Relaxed structures: In0.4375Al0.4375Ga0.125P/GaAs0.375P0.625 on GaAs(001)

Each layer is strained to the substrate's lattice, and an alloy is one quasirandom cell.

A superlattice of the two layers (Al11As11Ga26In11P37), relaxed in r2SCAN:
96
Lattice="7.9917 0 0 0 7.9917 0 0 0 33.053" pbc="T T T"
Al 0.006 4.053 0.64
Al 3.991 4.017 0.673
In 0.007 7.943 0.694
Al 3.988 7.972 0.738
P 6.003 4.009 1.918
P 1.991 4.101 1.977
P 5.903 -0.001 2.096
P 2.087 7.896 2.153
In 2.006 2.06 3.502
In 5.991 2.065 3.526
Al 2.012 5.938 3.487
In 5.979 5.937 3.542
P 0.121 5.894 4.915
P 3.87 5.874 4.937
P 0.009 2.1 5.038
P 3.991 2.105 5.047
Ga 0.046 4.033 6.386
Al 3.967 4.023 6.386
In 0.04 7.959 6.392
In 3.957 7.955 6.388
P 5.989 4.113 7.649
P 2.018 4.004 7.763
P 5.994 7.89 7.858
P 1.999 0.007 7.968
Ga 2.011 2.059 9.169
In 5.973 2.064 9.166
Al 2.012 5.948 9.159
Al 5.98 5.941 9.154
P 0.004 5.866 10.421
P 0.11 2.115 10.541
P 3.99 5.965 10.501
P 3.878 2.018 10.62
Al 0.044 4.03 11.899
Al 3.955 4.028 11.893
In 0.047 7.952 11.858
Al 3.95 7.953 11.854
P 5.993 3.994 13.109
P 5.89 0.001 13.171
P 2.003 4.114 13.273
P 2.106 7.875 13.335
In 2.024 2.013 14.714
In 5.966 2.014 14.668
Al 2.018 5.979 14.744
In 5.974 5.977 14.666
P 0.068 5.993 16.11
P 7.97 1.995 16.187
P 3.927 5.975 16.155
P 4.016 2.008 16.254
Ga 4.032 4.021 17.508
Ga 7.957 4.01 17.45
Ga 4.031 7.959 17.485
Ga 7.956 7.975 17.45
As 1.981 4.005 18.845
P 6.012 4.02 18.821
As 1.986 7.979 18.837
P 6.006 7.964 18.813
Ga 6.001 1.996 20.107
Ga 1.992 1.995 20.208
Ga 1.948 5.994 20.248
Ga 6.04 5.993 20.171
As 4.018 1.997 21.557
As 7.969 1.995 21.564
As 4.01 5.993 21.565
P 7.974 5.994 21.56
Ga 7.982 4.046 22.917
Ga 7.982 7.939 22.917
Ga 4.003 3.996 22.964
Ga 4.003 7.99 22.964
P 1.981 4.008 24.248
P 6.008 4.009 24.249
P 1.98 7.977 24.246
P 6.01 7.977 24.246
Ga 1.942 1.996 25.541
Ga 6.046 1.995 25.523
Ga 1.992 5.994 25.587
Ga 6 5.995 25.566
As 4.008 1.991 26.876
P 7.975 1.997 26.89
P 4.013 5.999 26.876
P 7.975 5.993 26.893
Ga 4.046 4.046 28.212
Ga 7.943 3.995 28.202
Ga 4.045 7.94 28.238
Ga 7.943 7.99 28.201
As 2.004 4.007 29.55
P 5.989 4.002 29.564
As 1.986 7.975 29.571
P 6.006 7.982 29.583
Ga 2.018 2.003 30.931
Ga 5.975 2.003 30.887
Ga 6.028 5.984 30.903
Ga 1.962 5.983 30.974
As 7.99 2.081 32.272
P 7.975 5.912 32.255
As 4.012 6.009 32.326
As 3.996 1.983 32.363
